Relaxed structures from a DFT study of CH3NCH adsorbed on Si-terminated C49-TiSi2(021) (axes a < c < b)

They can include metastable forms and reference structures, such as a clean host or a free molecule. Learned potentials proposed many of the starting structures, and made any amorphous part.

A slab (C2H4NSi60Ti30), relaxed in rev-vdW-DF2 with the first 50 atoms held:
97
Lattice="11.7086 0 0 -1.6479 11.592 0 0 0 25" pbc="T T F"
Si 1.822 2.099 6
Si 10.859 4.418 6
Si 8.188 6.736 6
Si 5.517 9.055 6
Si 2.845 11.373 6
Si 8.806 2.053 6.371
Si 6.135 4.371 6.371
Si 3.464 6.689 6.371
Si 0.793 9.008 6.371
Si 9.83 11.326 6.371
Ti 7.108 0.096 7.026
Ti 4.437 2.414 7.026
Ti 1.766 4.732 7.026
Ti -0.906 7.051 7.026
Ti 8.132 9.369 7.026
Ti 11.299 2.226 7.299
Ti 8.627 4.544 7.299
Ti 5.956 6.863 7.299
Ti 3.285 9.181 7.299
Ti 0.614 11.499 7.299
Si 9.6 0.269 7.954
Si 6.929 2.587 7.954
Si 4.258 4.906 7.954
Si 1.586 7.224 7.954
Si -1.085 9.543 7.954
Si 4.876 0.222 8.325
Si 2.205 2.541 8.325
Si -0.466 4.859 8.325
Si 8.571 7.177 8.325
Si 5.9 9.496 8.325
Si 0.732 0.844 9.162
Si 9.77 3.162 9.162
Si 7.098 5.481 9.162
Si 4.427 7.799 9.162
Si 1.756 10.117 9.162
Si 7.717 0.797 9.533
Si 5.045 3.115 9.533
Si 2.374 5.434 9.533
Si -0.297 7.752 9.533
Si 8.74 10.07 9.533
Ti 3.347 1.158 10.188
Ti 0.676 3.477 10.188
Ti 9.713 5.795 10.188
Ti 7.042 8.114 10.188
Ti 4.371 10.432 10.188
Ti 10.209 0.97 10.46
Ti 7.538 3.289 10.46
Ti 4.866 5.607 10.46
Ti 2.195 7.926 10.46
Ti -0.476 10.244 10.46
Si 5.848 1.335 11.136
Si 3.186 3.655 11.122
Si 9.538 8.305 11.113
Si 6.855 10.617 11.104
Si 0.489 5.965 11.159
Si 1.156 1.329 11.507
Si 10.169 3.642 11.54
Si 7.517 5.957 11.512
Si 4.847 8.288 11.518
Si 2.175 10.606 11.519
Si 6.062 4.261 12.331
Si 3.381 6.59 12.324
Si 0.702 8.916 12.323
Si 9.748 11.248 12.325
Si 8.743 1.967 12.403
Si 7.605 8.792 12.736
Si 3.941 1.823 12.807
Si 1.332 4.121 12.768
Si 10.27 6.524 12.761
Si 4.954 11.097 12.794
Ti 5.922 6.804 13.339
Ti 3.238 9.136 13.341
Ti 0.556 11.466 13.349
Ti 11.268 2.203 13.391
Ti 8.591 4.546 13.421
Ti 7.488 11.261 13.532
Ti 6.472 2.036 13.598
Ti 3.818 4.37 13.606
Ti 1.141 6.715 13.615
Ti 10.143 9.032 13.596
Si -0.494 4.839 14.267
Si 8.415 7.195 14.309
Si 5.829 9.376 14.338
Si 4.8 0.12 14.354
Si 2.179 2.448 14.365
Si 3.56 6.791 14.64
Si 0.865 9.118 14.636
Si 6.236 4.43 14.657
Si 9.853 11.426 14.656
Si 8.863 1.857 14.807
C 10.243 2.991 15.335
N 9.822 4.411 15.321
H 10.818 2.727 16.238
C 9.501 4.957 16.644
H 9.299 6.035 16.572
H 8.604 4.447 17.032
H 10.341 4.792 17.34

A slab (C2H4NSi60Ti30), relaxed in rev-vdW-DF2 with the first 50 atoms held:
97
Lattice="11.7086 0 0 -1.6479 11.592 0 0 0 25" pbc="T T F"
Si 1.822 2.099 6
Si 10.859 4.418 6
Si 8.188 6.736 6
Si 5.517 9.055 6
Si 2.845 11.373 6
Si 8.806 2.053 6.371
Si 6.135 4.371 6.371
Si 3.464 6.689 6.371
Si 0.793 9.008 6.371
Si 9.83 11.326 6.371
Ti 7.108 0.096 7.026
Ti 4.437 2.414 7.026
Ti 1.766 4.732 7.026
Ti -0.906 7.051 7.026
Ti 8.132 9.369 7.026
Ti 11.299 2.226 7.299
Ti 8.627 4.544 7.299
Ti 5.956 6.863 7.299
Ti 3.285 9.181 7.299
Ti 0.614 11.499 7.299
Si 9.6 0.269 7.954
Si 6.929 2.587 7.954
Si 4.258 4.906 7.954
Si 1.586 7.224 7.954
Si -1.085 9.543 7.954
Si 4.876 0.222 8.325
Si 2.205 2.541 8.325
Si -0.466 4.859 8.325
Si 8.571 7.177 8.325
Si 5.9 9.496 8.325
Si 0.732 0.844 9.162
Si 9.77 3.162 9.162
Si 7.098 5.481 9.162
Si 4.427 7.799 9.162
Si 1.756 10.117 9.162
Si 7.717 0.797 9.533
Si 5.045 3.115 9.533
Si 2.374 5.434 9.533
Si -0.297 7.752 9.533
Si 8.74 10.07 9.533
Ti 3.347 1.158 10.188
Ti 0.676 3.477 10.188
Ti 9.713 5.795 10.188
Ti 7.042 8.114 10.188
Ti 4.371 10.432 10.188
Ti 10.209 0.97 10.46
Ti 7.538 3.289 10.46
Ti 4.866 5.607 10.46
Ti 2.195 7.926 10.46
Ti -0.476 10.244 10.46
Si 3.175 3.652 11.141
Si 0.5 5.972 11.137
Si 9.537 8.291 11.137
Si 6.863 10.612 11.141
Si 5.855 1.35 11.161
Si 1.133 1.322 11.493
Si 10.177 3.637 11.507
Si 7.511 5.951 11.507
Si 4.844 8.263 11.492
Si 2.128 10.546 11.474
Si 8.698 1.944 12.328
Si 6.043 4.248 12.328
Si 3.368 6.557 12.315
Si 0.679 8.877 12.334
Si 9.713 11.212 12.315
Si 3.933 1.826 12.841
Si 1.255 4.144 12.814
Si 10.291 6.461 12.812
Si 7.621 8.781 12.814
Si 4.949 11.106 12.84
Ti 11.264 2.169 13.307
Ti 8.58 4.49 13.336
Ti 5.905 6.821 13.306
Ti 3.248 9.068 13.286
Ti 0.506 11.447 13.287
Ti 3.792 4.36 13.621
Ti 1.119 6.688 13.617
Ti 10.159 9.005 13.617
Ti 7.478 11.323 13.62
Ti 6.486 2.077 13.764
Si 2.916 11.454 14.217
Si 2.101 2.443 14.367
Si -0.549 4.764 14.369
Si 8.488 7.082 14.369
Si 5.817 9.379 14.366
Si 8.975 2.164 14.625
Si 6.222 4.553 14.625
Si 3.55 6.778 14.629
Si 0.918 9.152 14.646
Si 9.905 11.424 14.629
N 5.988 1.504 15.818
C 5.139 0.525 15.865
H 4.799 0.135 16.842
H 7.572 1.965 17.12
C 6.476 2.064 17.076
H 6.235 3.137 17.117
H 6.024 1.55 17.938

A slab (C2H4NSi60Ti30), relaxed in rev-vdW-DF2 with the first 50 atoms held:
97
Lattice="11.7086 0 0 -1.6479 11.592 0 0 0 25" pbc="T T F"
Si 1.822 2.099 6
Si 10.859 4.418 6
Si 8.188 6.736 6
Si 5.517 9.055 6
Si 2.845 11.373 6
Si 8.806 2.053 6.371
Si 6.135 4.371 6.371
Si 3.464 6.689 6.371
Si 0.793 9.008 6.371
Si 9.83 11.326 6.371
Ti 7.108 0.096 7.026
Ti 4.437 2.414 7.026
Ti 1.766 4.732 7.026
Ti -0.906 7.051 7.026
Ti 8.132 9.369 7.026
Ti 11.299 2.226 7.299
Ti 8.627 4.544 7.299
Ti 5.956 6.863 7.299
Ti 3.285 9.181 7.299
Ti 0.614 11.499 7.299
Si 9.6 0.269 7.954
Si 6.929 2.587 7.954
Si 4.258 4.906 7.954
Si 1.586 7.224 7.954
Si -1.085 9.543 7.954
Si 4.876 0.222 8.325
Si 2.205 2.541 8.325
Si -0.466 4.859 8.325
Si 8.571 7.177 8.325
Si 5.9 9.496 8.325
Si 0.732 0.844 9.162
Si 9.77 3.162 9.162
Si 7.098 5.481 9.162
Si 4.427 7.799 9.162
Si 1.756 10.117 9.162
Si 7.717 0.797 9.533
Si 5.045 3.115 9.533
Si 2.374 5.434 9.533
Si -0.297 7.752 9.533
Si 8.74 10.07 9.533
Ti 3.347 1.158 10.188
Ti 0.676 3.477 10.188
Ti 9.713 5.795 10.188
Ti 7.042 8.114 10.188
Ti 4.371 10.432 10.188
Ti 10.209 0.97 10.46
Ti 7.538 3.289 10.46
Ti 4.866 5.607 10.46
Ti 2.195 7.926 10.46
Ti -0.476 10.244 10.46
Si 5.843 1.334 11.136
Si 3.17 3.653 11.136
Si 0.531 5.964 11.116
Si 9.53 8.303 11.098
Si 6.865 10.611 11.137
Si 1.152 1.329 11.504
Si 10.179 3.624 11.504
Si 7.478 5.93 11.501
Si 4.825 8.261 11.528
Si 2.175 10.597 11.534
Si 8.707 1.93 12.32
Si 6.024 4.254 12.334
Si 0.716 8.911 12.34
Si 9.743 11.233 12.319
Si 3.335 6.587 12.351
Si 10.318 6.43 12.636
Si 3.925 1.83 12.811
Si 1.248 4.136 12.811
Si 7.639 8.787 12.84
Si 4.942 11.087 12.822
Ti 11.249 2.156 13.316
Ti 8.59 4.469 13.332
Ti 0.546 11.476 13.341
Ti 5.925 6.819 13.397
Ti 3.207 9.11 13.399
Ti 6.458 2.046 13.606
Ti 3.772 4.374 13.619
Ti 0.985 6.691 13.637
Ti 10.19 8.994 13.554
Ti 7.493 11.312 13.61
Si -0.608 4.701 14.302
Si 8.612 6.939 14.264
Si 4.806 0.148 14.382
Si 2.115 2.448 14.366
Si 5.822 9.406 14.383
Si 8.889 2.133 14.637
Si 9.922 11.417 14.635
Si 6.202 4.447 14.657
Si 3.485 6.78 14.67
Si 0.88 9.228 14.742
C -0.371 7.694 15.179
N 9.874 7.859 15.312
H 0.047 7.366 16.148
C 9.423 8.337 16.632
H 8.364 8.628 16.575
H 10.013 9.216 16.933
H 9.542 7.538 17.384

A slab (C2H4NSi60Ti30), relaxed in rev-vdW-DF2 with the first 50 atoms held:
97
Lattice="11.7086 0 0 -1.6479 11.592 0 0 0 25" pbc="T T F"
Si 1.822 2.099 6
Si 10.859 4.418 6
Si 8.188 6.736 6
Si 5.517 9.055 6
Si 2.845 11.373 6
Si 8.806 2.053 6.371
Si 6.135 4.371 6.371
Si 3.464 6.689 6.371
Si 0.793 9.008 6.371
Si 9.83 11.326 6.371
Ti 7.108 0.096 7.026
Ti 4.437 2.414 7.026
Ti 1.766 4.732 7.026
Ti -0.906 7.051 7.026
Ti 8.132 9.369 7.026
Ti 11.299 2.226 7.299
Ti 8.627 4.544 7.299
Ti 5.956 6.863 7.299
Ti 3.285 9.181 7.299
Ti 0.614 11.499 7.299
Si 9.6 0.269 7.954
Si 6.929 2.587 7.954
Si 4.258 4.906 7.954
Si 1.586 7.224 7.954
Si -1.085 9.543 7.954
Si 4.876 0.222 8.325
Si 2.205 2.541 8.325
Si -0.466 4.859 8.325
Si 8.571 7.177 8.325
Si 5.9 9.496 8.325
Si 0.732 0.844 9.162
Si 9.77 3.162 9.162
Si 7.098 5.481 9.162
Si 4.427 7.799 9.162
Si 1.756 10.117 9.162
Si 7.717 0.797 9.533
Si 5.045 3.115 9.533
Si 2.374 5.434 9.533
Si -0.297 7.752 9.533
Si 8.74 10.07 9.533
Ti 3.347 1.158 10.188
Ti 0.676 3.477 10.188
Ti 9.713 5.795 10.188
Ti 7.042 8.114 10.188
Ti 4.371 10.432 10.188
Ti 10.209 0.97 10.46
Ti 7.538 3.289 10.46
Ti 4.866 5.607 10.46
Ti 2.195 7.926 10.46
Ti -0.476 10.244 10.46
Si 5.843 1.342 11.133
Si 3.176 3.653 11.132
Si 0.492 5.965 11.123
Si 9.536 8.293 11.131
Si 6.872 10.613 11.133
Si 1.157 1.315 11.519
Si 10.191 3.65 11.516
Si 7.506 5.965 11.515
Si 4.856 8.244 11.498
Si 2.135 10.6 11.504
Si 8.72 1.957 12.324
Si 6.037 4.269 12.326
Si 9.737 11.216 12.321
Si 3.354 6.586 12.377
Si 0.705 8.875 12.387
Si 3.924 1.828 12.806
Si 1.268 4.134 12.808
Si 10.285 6.474 12.823
Si 7.62 8.788 12.802
Si 4.978 11.135 12.796
Ti 3.309 9.198 13.215
Ti 11.258 2.164 13.326
Ti 8.569 4.5 13.329
Ti 5.912 6.812 13.382
Ti 0.564 11.437 13.4
Ti 6.467 2.066 13.607
Ti 3.799 4.354 13.575
Ti 1.121 6.666 13.617
Ti 10.137 9.024 13.567
Ti 7.496 11.337 13.608
Si -0.578 4.716 14.305
Si 4.825 0.16 14.368
Si 2.134 2.446 14.361
Si 8.479 7.102 14.351
Si 5.839 9.438 14.367
Si 8.895 2.159 14.636
Si 6.197 4.47 14.648
Si 9.91 11.409 14.643
Si 3.647 7.173 14.743
Si 1.31 9.195 14.736
C 2.107 6.679 15.63
N 1.035 7.61 15.624
H 2.017 5.867 16.357
H -0.827 8.143 16.476
H -0.353 6.442 16.716
C 0.021 7.477 16.686
H 0.466 7.744 17.658

A slab (C2H4NSi60Ti30), relaxed in rev-vdW-DF2 with the first 50 atoms held:
97
Lattice="11.7086 0 0 -1.6479 11.592 0 0 0 25" pbc="T T F"
Si 1.822 2.099 6
Si 10.859 4.418 6
Si 8.188 6.736 6
Si 5.517 9.055 6
Si 2.845 11.373 6
Si 8.806 2.053 6.371
Si 6.135 4.371 6.371
Si 3.464 6.689 6.371
Si 0.793 9.008 6.371
Si 9.83 11.326 6.371
Ti 7.108 0.096 7.026
Ti 4.437 2.414 7.026
Ti 1.766 4.732 7.026
Ti -0.906 7.051 7.026
Ti 8.132 9.369 7.026
Ti 11.299 2.226 7.299
Ti 8.627 4.544 7.299
Ti 5.956 6.863 7.299
Ti 3.285 9.181 7.299
Ti 0.614 11.499 7.299
Si 9.6 0.269 7.954
Si 6.929 2.587 7.954
Si 4.258 4.906 7.954
Si 1.586 7.224 7.954
Si -1.085 9.543 7.954
Si 4.876 0.222 8.325
Si 2.205 2.541 8.325
Si -0.466 4.859 8.325
Si 8.571 7.177 8.325
Si 5.9 9.496 8.325
Si 0.732 0.844 9.162
Si 9.77 3.162 9.162
Si 7.098 5.481 9.162
Si 4.427 7.799 9.162
Si 1.756 10.117 9.162
Si 7.717 0.797 9.533
Si 5.045 3.115 9.533
Si 2.374 5.434 9.533
Si -0.297 7.752 9.533
Si 8.74 10.07 9.533
Ti 3.347 1.158 10.188
Ti 0.676 3.477 10.188
Ti 9.713 5.795 10.188
Ti 7.042 8.114 10.188
Ti 4.371 10.432 10.188
Ti 10.209 0.97 10.46
Ti 7.538 3.289 10.46
Ti 4.866 5.607 10.46
Ti 2.195 7.926 10.46
Ti -0.476 10.244 10.46
Si 5.851 1.337 11.127
Si 3.171 3.646 11.145
Si 0.494 5.991 11.107
Si 9.528 8.291 11.114
Si 6.87 10.608 11.134
Si 1.157 1.314 11.549
Si 10.188 3.629 11.51
Si 7.523 5.967 11.517
Si 4.85 8.292 11.517
Si 2.171 10.605 11.517
Si 8.716 1.94 12.328
Si 6.057 4.27 12.316
Si 3.375 6.607 12.315
Si 0.703 8.913 12.309
Si 9.764 11.233 12.39
Si 1.226 4.201 12.743
Si 3.931 1.791 12.828
Si 10.28 6.449 12.773
Si 7.617 8.775 12.798
Si 4.949 11.097 12.805
Ti 8.591 4.474 13.334
Ti 5.911 6.814 13.331
Ti 3.226 9.14 13.344
Ti 11.261 2.188 13.408
Ti 0.56 11.408 13.428
Ti 10.143 8.934 13.546
Ti 6.465 2.046 13.603
Ti 3.823 4.43 13.581
Ti 1.114 6.69 13.594
Ti 7.472 11.311 13.599
Si 2.199 2.655 14.299
Si -0.579 4.819 14.338
Si 8.48 7.053 14.339
Si 5.809 9.393 14.35
Si 4.846 0.114 14.383
Si 6.231 4.468 14.63
Si 3.546 6.811 14.629
Si 0.816 9.053 14.629
Si 8.891 2.115 14.652
Si 9.816 11.175 14.757
C 0.832 1.841 15.259
N 1.174 0.429 15.458
H 0.474 2.339 16.174
C 1.758 0.109 16.768
H 2.766 0.549 16.84
H 0.187 10.611 16.888
H 1.128 0.518 17.576
